Relaxed structures: I4/mmm In(001) on P212121 KAs(001)

4 cells of In(001) on 1 of KAs(001), with [010] along [100]; the film is strained by +0.3% and −3.2% in the plane and +3.4% along its normal. The learned potential PET-MAD placed the film on the substrate, for up to three pairs of terminations. DFT then relaxed up to 6 Å on each side of the interface, with the rest of the substrate held and the rest of the film rigid, and the same atoms of each slab alone.

The interface (As16In20K16), relaxed in r2SCAN+rVV10:
52
Lattice="6.4013 0 0 0 6.6334 0 0 0 48" pbc="T T F"
K 4.195 2.47 6.961
As 1.051 2.151 8.04
K 5.985 5.923 8.436
As 2.663 0.422 8.885
As 5.836 2.9 9.755
K 2.613 4.042 10.27
As 4.288 1.169 10.633
K 1.107 0.986 11.793
K 5.315 4.332 12.639
As 2.109 4.491 13.802
K 3.821 0.719 14.156
As 0.594 6.214 14.739
As 3.795 3.736 15.494
K 0.62 2.598 16.077
As 5.31 5.459 16.431
K 2.114 5.618 17.594
K 4.287 2.302 18.415
As 1.091 2.142 19.578
K 5.781 5.914 19.931
As 2.607 0.419 20.515
As 5.807 2.897 21.269
K 2.58 4.036 21.853
As 4.292 1.174 22.207
K 1.087 1.015 23.369
K 5.276 4.102 24.278
As 2.09 4.298 25.408
K 3.79 0.628 25.646
As 0.548 6.072 26.198
As 3.702 3.58 27.163
As 5.276 5.37 27.91
K 0.459 2.475 27.967
K 2.277 5.964 28.834
In 5.05 4.478 30.791
In 4.648 1.2 31.352
In 1.429 1.075 31.661
In 1.69 4.205 31.656
In 6.227 5.939 33.731
In 3.143 5.978 33.801
In 3.194 2.666 33.903
In 6.269 2.702 33.853
In 1.859 0.999 36.307
In 5.059 0.999 36.307
In 1.859 4.316 36.307
In 5.059 4.316 36.307
In 0.258 2.649 38.705
In 3.459 2.649 38.705
In 0.258 5.965 38.705
In 3.459 5.965 38.705
In 1.858 0.994 41.114
In 5.059 0.994 41.114
In 1.858 4.311 41.114
In 5.059 4.311 41.114

The strained slab of I4/mmm In(001) alone (In20), relaxed in r2SCAN+rVV10:
20
Lattice="6.4013 0 0 0 6.6334 0 0 0 23.04" pbc="T T F"
In 1.675 1.032 6.639
In 4.876 1.032 6.639
In 1.675 4.348 6.639
In 4.876 4.348 6.639
In 0.075 2.69 9.064
In 3.276 2.69 9.064
In 0.075 6.007 9.064
In 3.276 6.007 9.064
In 1.677 1.035 11.519
In 4.878 1.035 11.519
In 1.677 4.352 11.519
In 4.878 4.352 11.519
In 0.076 2.685 13.917
In 3.277 2.685 13.917
In 0.076 6.002 13.917
In 3.277 6.002 13.917
In 1.677 1.03 16.326
In 4.877 1.03 16.326
In 1.677 4.347 16.326
In 4.877 4.347 16.326
